Relaxed structures from a DFT study of atomic H adsorbed on Al-terminated RuAl(100) precovered with 13.0 F per nm²

They can include metastable forms and reference structures, such as a clean host or a free molecule. Learned potentials proposed many of the starting structures, and made any amorphous part.

A slab (Al48F14HRu36), relaxed in rev-vdW-DF2 with the first 48 atoms held:
99
Lattice="10.7907 0 0 -4.1503 9.9606 0 0 0 25" pbc="T T F"
Al 0 0 6
Al 4.15 0.83 6
Al 8.3 1.66 6
Al 1.66 2.49 6
Al 5.81 3.32 6
Al -0.83 4.15 6
Al 3.32 4.98 6
Al 7.471 5.81 6
Al 0.83 6.64 6
Al 4.98 7.471 6
Al -1.66 8.3 6
Al 2.49 9.131 6
Ru 2.075 0.415 7.496
Ru 6.225 1.245 7.496
Ru -0.415 2.075 7.496
Ru 3.735 2.905 7.496
Ru 7.886 3.735 7.496
Ru 1.245 4.565 7.496
Ru 5.395 5.395 7.496
Ru -1.245 6.225 7.496
Ru 2.905 7.056 7.496
Ru 7.055 7.886 7.496
Ru 0.415 8.716 7.496
Ru 4.565 9.546 7.496
Al 0 0 8.993
Al 4.15 0.83 8.993
Al 8.3 1.66 8.993
Al 1.66 2.49 8.993
Al 5.81 3.32 8.993
Al -0.83 4.15 8.993
Al 3.32 4.98 8.993
Al 7.471 5.81 8.993
Al 0.83 6.64 8.993
Al 4.98 7.471 8.993
Al -1.66 8.3 8.993
Al 2.49 9.131 8.993
Ru 2.075 0.415 10.489
Ru 6.225 1.245 10.489
Ru -0.415 2.075 10.489
Ru 3.735 2.905 10.489
Ru 7.886 3.735 10.489
Ru 1.245 4.565 10.489
Ru 5.395 5.395 10.489
Ru -1.245 6.225 10.489
Ru 2.905 7.056 10.489
Ru 7.055 7.886 10.489
Ru 0.415 8.716 10.489
Ru 4.565 9.546 10.489
Al -0.832 4.153 11.889
Al 2.494 9.129 11.889
Al 10.757 0.026 12.005
Al 4.139 0.836 11.961
Al 8.298 1.659 11.993
Al 1.67 2.482 11.962
Al 5.841 3.321 12.02
Al 3.309 5.009 12.02
Al 7.436 5.811 11.976
Al 0.829 6.638 11.993
Al 4.994 7.44 11.977
Al -1.623 8.279 12.006
Ru 2.08 0.421 13.471
Ru 6.222 1.12 13.485
Ru -0.419 2.192 13.484
Ru 3.724 2.888 13.467
Ru 8.01 3.771 13.491
Ru 1.132 4.515 13.484
Ru -1.258 6.112 13.489
Ru 2.89 7.182 13.49
Ru 7.067 7.903 13.457
Ru 0.525 8.758 13.486
Ru 4.467 9.492 13.487
Ru 5.396 5.397 13.604
Al -0.012 0.033 14.844
Al 5.85 3.241 14.845
Al 3.233 4.986 14.845
Al -1.624 8.302 14.844
Al 4.068 0.878 15.094
Al 8.3 1.63 15.058
Al 1.735 2.433 15.092
Al 7.437 5.936 15.112
Al 0.801 6.629 15.058
Al 5.107 7.489 15.109
H 5.281 5.223 15.224
Al -0.85 4.149 15.714
Al 2.487 9.118 15.714
F 2.909 1.669 16.312
F 0.646 3.15 16.345
F 6.362 6.85 16.337
F 5.144 0.151 16.353
F 7.597 0.57 16.384
F 8.998 2.711 16.366
F 8.433 5.123 16.373
F 0.093 5.573 16.385
F 1.53 7.69 16.367
F 3.971 8.098 16.366
F 10.631 0.11 16.518
F 5.954 3.157 16.522
F 3.113 5.051 16.521
F -1.5 8.196 16.519

A slab (Al48F14HRu36), relaxed in rev-vdW-DF2 with the first 48 atoms held:
99
Lattice="10.7907 0 0 -4.1503 9.9606 0 0 0 25" pbc="T T F"
Al 0 0 6
Al 4.15 0.83 6
Al 8.3 1.66 6
Al 1.66 2.49 6
Al 5.81 3.32 6
Al -0.83 4.15 6
Al 3.32 4.98 6
Al 7.471 5.81 6
Al 0.83 6.64 6
Al 4.98 7.471 6
Al -1.66 8.3 6
Al 2.49 9.131 6
Ru 2.075 0.415 7.496
Ru 6.225 1.245 7.496
Ru -0.415 2.075 7.496
Ru 3.735 2.905 7.496
Ru 7.886 3.735 7.496
Ru 1.245 4.565 7.496
Ru 5.395 5.395 7.496
Ru -1.245 6.225 7.496
Ru 2.905 7.056 7.496
Ru 7.055 7.886 7.496
Ru 0.415 8.716 7.496
Ru 4.565 9.546 7.496
Al 0 0 8.993
Al 4.15 0.83 8.993
Al 8.3 1.66 8.993
Al 1.66 2.49 8.993
Al 5.81 3.32 8.993
Al -0.83 4.15 8.993
Al 3.32 4.98 8.993
Al 7.471 5.81 8.993
Al 0.83 6.64 8.993
Al 4.98 7.471 8.993
Al -1.66 8.3 8.993
Al 2.49 9.131 8.993
Ru 2.075 0.415 10.489
Ru 6.225 1.245 10.489
Ru -0.415 2.075 10.489
Ru 3.735 2.905 10.489
Ru 7.886 3.735 10.489
Ru 1.245 4.565 10.489
Ru 5.395 5.395 10.489
Ru -1.245 6.225 10.489
Ru 2.905 7.056 10.489
Ru 7.055 7.886 10.489
Ru 0.415 8.716 10.489
Ru 4.565 9.546 10.489
Al 1.671 2.469 11.914
Al -0.844 4.179 11.868
Al 2.498 9.128 11.904
Al 10.761 0.031 11.996
Al 4.165 0.843 11.951
Al 8.307 1.655 11.99
Al 5.816 3.317 12.032
Al 3.311 5.004 12.019
Al 7.433 5.814 11.978
Al 0.833 6.607 12.015
Al 4.999 7.45 11.978
Al -1.63 8.278 12.004
Ru 2.119 0.45 13.448
Ru 6.238 1.133 13.484
Ru -0.39 2.267 13.475
Ru 3.656 2.879 13.488
Ru 8.001 3.767 13.482
Ru 1.129 4.406 13.515
Ru -1.265 6.119 13.493
Ru 2.905 7.167 13.486
Ru 7.071 7.907 13.465
Ru 0.502 8.744 13.464
Ru 4.47 9.5 13.53
Ru 5.393 5.397 13.603
Al 10.769 0.033 14.751
Al 5.833 3.239 14.829
Al -1.627 8.313 14.836
Al 3.226 4.985 14.86
Al 8.306 1.665 15.043
Al 0.826 6.635 15.013
Al 4.129 0.861 15.072
Al 7.43 5.934 15.104
Al 5.096 7.481 15.105
H 5.292 5.222 15.225
Al 1.575 2.153 15.389
Al -0.834 4.232 15.71
Al 2.57 9.151 15.697
F 5.216 0.155 16.337
F 0.531 0.762 16.291
F 9.059 2.745 16.339
F 6.361 6.853 16.339
F 1.586 7.714 16.3
F 7.663 0.611 16.415
F 3.045 1.692 16.363
F 0.695 3.322 16.431
F 8.423 5.142 16.384
F 0.066 5.685 16.384
F 4.024 8.124 16.41
F 5.958 3.161 16.508
F 3.149 5.056 16.538
F -1.55 8.298 16.519

A slab (Al48F14HRu36), relaxed in rev-vdW-DF2 with the first 48 atoms held:
99
Lattice="10.7907 0 0 -4.1503 9.9606 0 0 0 25" pbc="T T F"
Al 0 0 6
Al 4.15 0.83 6
Al 8.3 1.66 6
Al 1.66 2.49 6
Al 5.81 3.32 6
Al -0.83 4.15 6
Al 3.32 4.98 6
Al 7.471 5.81 6
Al 0.83 6.64 6
Al 4.98 7.471 6
Al -1.66 8.3 6
Al 2.49 9.131 6
Ru 2.075 0.415 7.496
Ru 6.225 1.245 7.496
Ru -0.415 2.075 7.496
Ru 3.735 2.905 7.496
Ru 7.886 3.735 7.496
Ru 1.245 4.565 7.496
Ru 5.395 5.395 7.496
Ru -1.245 6.225 7.496
Ru 2.905 7.056 7.496
Ru 7.055 7.886 7.496
Ru 0.415 8.716 7.496
Ru 4.565 9.546 7.496
Al 0 0 8.993
Al 4.15 0.83 8.993
Al 8.3 1.66 8.993
Al 1.66 2.49 8.993
Al 5.81 3.32 8.993
Al -0.83 4.15 8.993
Al 3.32 4.98 8.993
Al 7.471 5.81 8.993
Al 0.83 6.64 8.993
Al 4.98 7.471 8.993
Al -1.66 8.3 8.993
Al 2.49 9.131 8.993
Ru 2.075 0.415 10.489
Ru 6.225 1.245 10.489
Ru -0.415 2.075 10.489
Ru 3.735 2.905 10.489
Ru 7.886 3.735 10.489
Ru 1.245 4.565 10.489
Ru 5.395 5.395 10.489
Ru -1.245 6.225 10.489
Ru 2.905 7.056 10.489
Ru 7.055 7.886 10.489
Ru 0.415 8.716 10.489
Ru 4.565 9.546 10.489
Al 0.001 0.011 11.896
Al 4.107 0.881 12.021
Al 8.317 1.65 11.963
Al 1.724 2.509 12.049
Al 5.821 3.314 11.968
Al -0.784 4.129 11.985
Al 3.299 4.949 11.963
Al 7.446 5.843 12.01
Al 0.811 6.647 11.964
Al 4.968 7.467 11.981
Al -1.666 8.287 11.96
Al 2.503 9.108 11.995
Ru 6.25 1.22 13.434
Ru 7.934 3.72 13.428
Ru 5.346 5.402 13.433
Ru 1.963 0.322 13.526
Ru -0.365 1.98 13.486
Ru 1.255 4.62 13.52
Ru -1.255 6.227 13.468
Ru 2.874 6.997 13.468
Ru 7.042 8.016 13.493
Ru 0.362 8.727 13.458
Ru 4.661 9.566 13.476
Ru 3.874 3.025 13.681
Al 2.493 9.106 14.838
Al 4.126 0.787 14.892
Al -0.822 4.132 14.886
Al 7.415 5.724 14.935
Al 8.289 1.652 15.039
Al 4.889 7.443 15.02
Al 1.724 2.595 15.082
Al 6.08 3.269 15.055
Al 0.681 6.774 15.073
H 4.208 3.128 15.305
Al -1.821 8.046 15.339
Al 2.906 5.158 15.453
Al 10.762 0.054 15.695
F 6.414 4.679 16.166
F 4.24 6.125 16.241
F 0.911 1.584 16.334
F 6.991 2.197 16.256
F -2.732 6.675 16.303
F -0.361 7.675 16.341
F 5.667 8.454 16.318
F 9.305 0.958 16.39
F 1.67 6.133 16.433
F 2.423 3.711 16.456
F 2.7 9.005 16.506
F -2.708 9.184 16.452
F 4.048 0.873 16.567
F -0.901 4.078 16.567

A slab (Al48F14HRu36), relaxed in rev-vdW-DF2 with the first 48 atoms held:
99
Lattice="10.7907 0 0 -4.1503 9.9606 0 0 0 25" pbc="T T F"
Al 0 0 6
Al 4.15 0.83 6
Al 8.3 1.66 6
Al 1.66 2.49 6
Al 5.81 3.32 6
Al -0.83 4.15 6
Al 3.32 4.98 6
Al 7.471 5.81 6
Al 0.83 6.64 6
Al 4.98 7.471 6
Al -1.66 8.3 6
Al 2.49 9.131 6
Ru 2.075 0.415 7.496
Ru 6.225 1.245 7.496
Ru -0.415 2.075 7.496
Ru 3.735 2.905 7.496
Ru 7.886 3.735 7.496
Ru 1.245 4.565 7.496
Ru 5.395 5.395 7.496
Ru -1.245 6.225 7.496
Ru 2.905 7.056 7.496
Ru 7.055 7.886 7.496
Ru 0.415 8.716 7.496
Ru 4.565 9.546 7.496
Al 0 0 8.993
Al 4.15 0.83 8.993
Al 8.3 1.66 8.993
Al 1.66 2.49 8.993
Al 5.81 3.32 8.993
Al -0.83 4.15 8.993
Al 3.32 4.98 8.993
Al 7.471 5.81 8.993
Al 0.83 6.64 8.993
Al 4.98 7.471 8.993
Al -1.66 8.3 8.993
Al 2.49 9.131 8.993
Ru 2.075 0.415 10.489
Ru 6.225 1.245 10.489
Ru -0.415 2.075 10.489
Ru 3.735 2.905 10.489
Ru 7.886 3.735 10.489
Ru 1.245 4.565 10.489
Ru 5.395 5.395 10.489
Ru -1.245 6.225 10.489
Ru 2.905 7.056 10.489
Ru 7.055 7.886 10.489
Ru 0.415 8.716 10.489
Ru 4.565 9.546 10.489
Al 5.809 3.326 11.905
Al -1.658 8.304 11.906
Al 10.785 0.005 11.961
Al 4.152 0.818 12.003
Al 8.312 1.659 11.971
Al 1.691 2.469 12.009
Al -0.86 4.167 12
Al 3.307 4.996 11.969
Al 7.471 5.808 12
Al 0.838 6.627 11.962
Al 4.994 7.453 12.017
Al 2.468 9.149 12.012
Ru 2.074 0.305 13.5
Ru 6.227 1.355 13.492
Ru -0.406 2.057 13.475
Ru 3.826 2.943 13.48
Ru 7.772 3.694 13.519
Ru 1.259 4.574 13.482
Ru 5.381 5.306 13.487
Ru -1.247 6.334 13.482
Ru 2.874 7.047 13.516
Ru 7.151 7.932 13.49
Ru 0.318 8.658 13.502
Ru 4.582 9.553 13.479
H 1.52 7.667 14.478
Al -0.897 4.107 14.766
Al 1.682 2.482 14.857
Al 4.997 7.467 14.864
Al 2.541 9.23 14.89
Al 4.165 0.847 15.047
Al 7.454 5.83 15.04
Al 10.713 0.053 15.103
Al 8.387 1.613 15.088
Al 3.269 5.023 15.086
Al 0.666 6.084 15.497
Al 5.879 3.328 15.695
Al -1.667 8.357 15.676
F 9.562 0.852 16.325
F 4.378 4.311 16.328
F -2.567 6.887 16.347
F 4.905 1.907 16.354
F 7.356 2.335 16.396
F -0.399 4.779 16.374
F 6.814 4.764 16.399
F 2.167 5.756 16.436
F -0.137 7.393 16.39
F -3.157 9.306 16.376
F -0.714 9.774 16.374
F 1.758 2.442 16.54
F 5.143 7.369 16.538
F 2.344 9.23 16.555

A slab (Al48F14HRu36), relaxed in rev-vdW-DF2 with the first 48 atoms held:
99
Lattice="10.7907 0 0 -4.1503 9.9606 0 0 0 25" pbc="T T F"
Al 0 0 6
Al 4.15 0.83 6
Al 8.3 1.66 6
Al 1.66 2.49 6
Al 5.81 3.32 6
Al -0.83 4.15 6
Al 3.32 4.98 6
Al 7.471 5.81 6
Al 0.83 6.64 6
Al 4.98 7.471 6
Al -1.66 8.3 6
Al 2.49 9.131 6
Ru 2.075 0.415 7.496
Ru 6.225 1.245 7.496
Ru -0.415 2.075 7.496
Ru 3.735 2.905 7.496
Ru 7.886 3.735 7.496
Ru 1.245 4.565 7.496
Ru 5.395 5.395 7.496
Ru -1.245 6.225 7.496
Ru 2.905 7.056 7.496
Ru 7.055 7.886 7.496
Ru 0.415 8.716 7.496
Ru 4.565 9.546 7.496
Al 0 0 8.993
Al 4.15 0.83 8.993
Al 8.3 1.66 8.993
Al 1.66 2.49 8.993
Al 5.81 3.32 8.993
Al -0.83 4.15 8.993
Al 3.32 4.98 8.993
Al 7.471 5.81 8.993
Al 0.83 6.64 8.993
Al 4.98 7.471 8.993
Al -1.66 8.3 8.993
Al 2.49 9.131 8.993
Ru 2.075 0.415 10.489
Ru 6.225 1.245 10.489
Ru -0.415 2.075 10.489
Ru 3.735 2.905 10.489
Ru 7.886 3.735 10.489
Ru 1.245 4.565 10.489
Ru 5.395 5.395 10.489
Ru -1.245 6.225 10.489
Ru 2.905 7.056 10.489
Ru 7.055 7.886 10.489
Ru 0.415 8.716 10.489
Ru 4.565 9.546 10.489
Al -0.816 4.149 11.911
Al 2.497 9.117 11.911
Al 10.76 0.021 12.009
Al 4.139 0.833 11.963
Al 8.304 1.658 11.998
Al 1.668 2.507 11.981
Al 5.843 3.299 12.006
Al 3.29 5 12.018
Al 7.463 5.82 11.964
Al 0.822 6.646 11.992
Al 4.967 7.456 11.981
Al -1.628 8.279 12.002
Ru 2.077 0.435 13.468
Ru 6.223 1.13 13.482
Ru -0.411 2.178 13.493
Ru 3.742 2.894 13.475
Ru 7.991 3.781 13.483
Ru 1.144 4.558 13.532
Ru 5.407 5.393 13.476
Ru -1.242 6.108 13.501
Ru 2.872 7.151 13.532
Ru 7.038 7.878 13.468
Ru 0.525 8.758 13.501
Ru 4.473 9.503 13.493
H 1.868 5.947 14.455
Al 5.854 3.293 14.849
Al -1.708 8.331 14.772
Al 10.773 0.015 14.854
Al 3.417 4.911 14.915
Al 8.297 1.663 15.043
Al 4.084 0.888 15.08
Al 1.758 2.43 15.089
Al 7.393 5.848 15.08
Al 5.075 7.404 15.087
Al 0.408 6.921 15.432
Al -0.814 4.118 15.691
Al 2.525 9.127 15.689
F 5.157 0.155 16.341
F 2.913 1.628 16.319
F 8.477 5.139 16.344
F 6.257 6.646 16.318
F 7.603 0.596 16.373
F 9.016 2.71 16.375
F 0.674 3.111 16.354
F -1.018 7.874 16.36
F 4.026 8.144 16.35
F 10.755 0.025 16.539
F 5.97 3.213 16.527
F 0.137 5.5 16.499
F 1.619 7.716 16.498
F 3.196 5.054 16.57
